Relaxed crystal structures

CuTaS2 (R3m), relaxed in r2SCAN:
{"group": "R3m", "cell": {"a": 3.366, "c": 19.834}, "sites": [["Ta", "3a", 0, 0, 0], ["Cu", "3a", 0, 0, 0.1453], ["S", "3a", 0, 0, 0.2559], ["S", "3a", 0, 0, 0.4139]]}

CuTaS2 (R3m), relaxed in r2SCAN:
{"group": "R3m", "cell": {"a": 3.326, "c": 20.38}, "sites": [["Ta", "3a", 0, 0, 0], ["Cu", "3a", 0, 0, 0.516], ["S", "3a", 0, 0, 0.2527], ["S", "3a", 0, 0, 0.409]]}

LiCuS (F-43m), relaxed in r2SCAN:
{"group": "F-43m", "cell": {"a": 5.531}, "sites": [["S", "4a", 0, 0, 0], ["Cu", "4c", 0.25, 0.25, 0.25], ["Li", "4d", 0.75, 0.75, 0.75]]}

Na5CuSb2 (R-3m), relaxed in r2SCAN:
{"group": "R-3m", "cell": {"a": 5.282, "c": 26.312}, "sites": [["Cu", "3a", 0, 0, 0], ["Sb", "6c", 0, 0, 0.0933], ["Na", "6c", 0, 0, 0.2181], ["Na", "6c", 0, 0, 0.3733], ["Na", "3b", 0, 0, 0.5]]}

Cu2Ge2Te3 (R-3m), relaxed in r2SCAN:
{"group": "R-3m", "cell": {"a": 4.219, "c": 31.836}, "sites": [["Te", "3a", 0, 0, 0], ["Ge", "6c", 0, 0, 0.3862], ["Te", "6c", 0, 0, 0.2256], ["Cu", "6c", 0, 0, 0.145]]}

CuSn2SbTe4 (R3m), relaxed in r2SCAN:
{"group": "R3m", "cell": {"a": 4.415, "c": 43.117}, "sites": [["Te", "3a", 0, 0, 0], ["Sn", "3a", 0, 0, 0.7121], ["Te", "3a", 0, 0, 0.4223], ["Sn", "3a", 0, 0, 0.1324], ["Te", "3a", 0, 0, 0.8422], ["Sb", "3a", 0, 0, 0.5535], ["Te", "3a", 0, 0, 0.2584], ["Cu", "3a", 0, 0, 0.3183]]}

BiCuSn2Se4 (R3m), relaxed in r2SCAN:
{"group": "R3m", "cell": {"a": 4.197, "c": 40.872}, "sites": [["Se", "3a", 0, 0, 0], ["Sn", "3a", 0, 0, 0.7103], ["Se", "3a", 0, 0, 0.4225], ["Sn", "3a", 0, 0, 0.1307], ["Se", "3a", 0, 0, 0.8422], ["Bi", "3a", 0, 0, 0.5545], ["Se", "3a", 0, 0, 0.2595], ["Cu", "3a", 0, 0, 0.3195]]}

YCuSnSe3 (R3m), relaxed in r2SCAN:
{"group": "R3m", "cell": {"a": 4.144, "c": 30.217}, "sites": [["Se", "3a", 0, 0, 0], ["Sn", "3a", 0, 0, 0.39], ["Se", "3a", 0, 0, 0.7914], ["Y", "3a", 0, 0, 0.1814], ["Se", "3a", 0, 0, 0.5632], ["Cu", "3a", 0, 0, 0.6437]]}

PbBiCuSnSe4 (R3m), relaxed in r2SCANh:
{"group": "R3m", "cell": {"a": 4.21, "c": 41.237}, "sites": [["Se", "3a", 0, 0, 0], ["Pb", "3a", 0, 0, 0.7116], ["Se", "3a", 0, 0, 0.426], ["Sn", "3a", 0, 0, 0.1333], ["Se", "3a", 0, 0, 0.8444], ["Bi", "3a", 0, 0, 0.5558], ["Se", "3a", 0, 0, 0.2599], ["Cu", "3a", 0, 0, 0.3199]]}

CuGe2SbTe4 (R3m), relaxed in r2SCAN:
{"group": "R3m", "cell": {"a": 4.277, "c": 41.876}, "sites": [["Te", "3a", 0, 0, 0], ["Ge", "3a", 0, 0, 0.7091], ["Te", "3a", 0, 0, 0.4162], ["Ge", "3a", 0, 0, 0.1232], ["Te", "3a", 0, 0, 0.8304], ["Sb", "3a", 0, 0, 0.5445], ["Te", "3a", 0, 0, 0.2523], ["Cu", "3a", 0, 0, 0.3138]]}

BiCuSn3Se5 (P3m1), relaxed in r2SCAN:
{"group": "P3m1", "cell": {"a": 4.209, "c": 17.113}, "sites": [["Se", "1a", 0, 0, 0], ["Sn", "1b", "1/3", "2/3", 0.1033], ["Se", "1c", "2/3", "1/3", 0.2124], ["Sn", "1a", 0, 0, 0.3099], ["Se", "1b", "1/3", "2/3", 0.4186], ["Sn", "1c", "2/3", "1/3", 0.5172], ["Se", "1a", 0, 0, 0.6244], ["Bi", "1b", "1/3", "2/3", 0.7327], ["Se", "1c", "2/3", "1/3", 0.8241], ["Cu", "1c", "2/3", "1/3", 0.967]]}

BiCuSn3Te5 (P3m1), relaxed in r2SCANh:
{"group": "P3m1", "cell": {"a": 4.455, "c": 18.154}, "sites": [["Te", "1a", 0, 0, 0], ["Sn", "1b", "1/3", "2/3", 0.1034], ["Te", "1c", "2/3", "1/3", 0.2089], ["Sn", "1a", 0, 0, 0.3074], ["Te", "1b", "1/3", "2/3", 0.4132], ["Sn", "1c", "2/3", "1/3", 0.5127], ["Te", "1a", 0, 0, 0.6175], ["Bi", "1b", "1/3", "2/3", 0.7266], ["Te", "1c", "2/3", "1/3", 0.8196], ["Cu", "1c", "2/3", "1/3", 0.9642]]}

TlCuSb2Te4 (R3m), relaxed in r2SCANh:
{"group": "R3m", "cell": {"a": 4.368, "c": 45.677}, "sites": [["Te", "3a", 0, 0, 0], ["Sb", "3a", 0, 0, 0.7099], ["Te", "3a", 0, 0, 0.4124], ["Tl", "3a", 0, 0, 0.138], ["Te", "3a", 0, 0, 0.8496], ["Sb", "3a", 0, 0, 0.5572], ["Te", "3a", 0, 0, 0.2598], ["Cu", "3a", 0, 0, 0.3162]]}

KCuSb2Te4 (R3m), relaxed in r2SCANh:
{"group": "R3m", "cell": {"a": 4.395, "c": 45.958}, "sites": [["Te", "3a", 0, 0, 0], ["Sb", "3a", 0, 0, 0.7079], ["Te", "3a", 0, 0, 0.4107], ["K", "3a", 0, 0, 0.1338], ["Te", "3a", 0, 0, 0.851], ["Sb", "3a", 0, 0, 0.5566], ["Te", "3a", 0, 0, 0.2597], ["Cu", "3a", 0, 0, 0.3149]]}

LiCuSb2Te4 (R3m), relaxed in r2SCAN:
{"group": "R3m", "cell": {"a": 4.331, "c": 42.61}, "sites": [["Te", "3a", 0, 0, 0], ["Sb", "3a", 0, 0, 0.7132], ["Te", "3a", 0, 0, 0.4196], ["Li", "3a", 0, 0, 0.1379], ["Te", "3a", 0, 0, 0.8361], ["Sb", "3a", 0, 0, 0.5478], ["Te", "3a", 0, 0, 0.2541], ["Cu", "3a", 0, 0, 0.3142]]}

NaBi2CuTe4 (R3m), relaxed in r2SCANh:
{"group": "R3m", "cell": {"a": 4.436, "c": 44.108}, "sites": [["Te", "3a", 0, 0, 0], ["Bi", "3a", 0, 0, 0.7114], ["Te", "3a", 0, 0, 0.4175], ["Na", "3a", 0, 0, 0.135], ["Te", "3a", 0, 0, 0.8425], ["Bi", "3a", 0, 0, 0.5518], ["Te", "3a", 0, 0, 0.2576], ["Cu", "3a", 0, 0, 0.3155]]}

CuSbTe2 (P3m1), relaxed in r2SCAN:
{"group": "P3m1", "cell": {"a": 4.326, "c": 7.037}, "sites": [["Te", "1a", 0, 0, 0], ["Sb", "1b", "1/3", "2/3", 0.2905], ["Te", "1c", "2/3", "1/3", 0.5253], ["Cu", "1c", "2/3", "1/3", 0.8919]]}

CuSn2SbTe3Se (R3m), relaxed in r2SCAN:
{"group": "R3m", "cell": {"a": 4.357, "c": 42.392}, "sites": [["Te", "3a", 0, 0, 0], ["Sn", "3a", 0, 0, 0.7134], ["Se", "3a", 0, 0, 0.4196], ["Sn", "3a", 0, 0, 0.1255], ["Te", "3a", 0, 0, 0.837], ["Sb", "3a", 0, 0, 0.5497], ["Te", "3a", 0, 0, 0.2561], ["Cu", "3a", 0, 0, 0.3169]]}
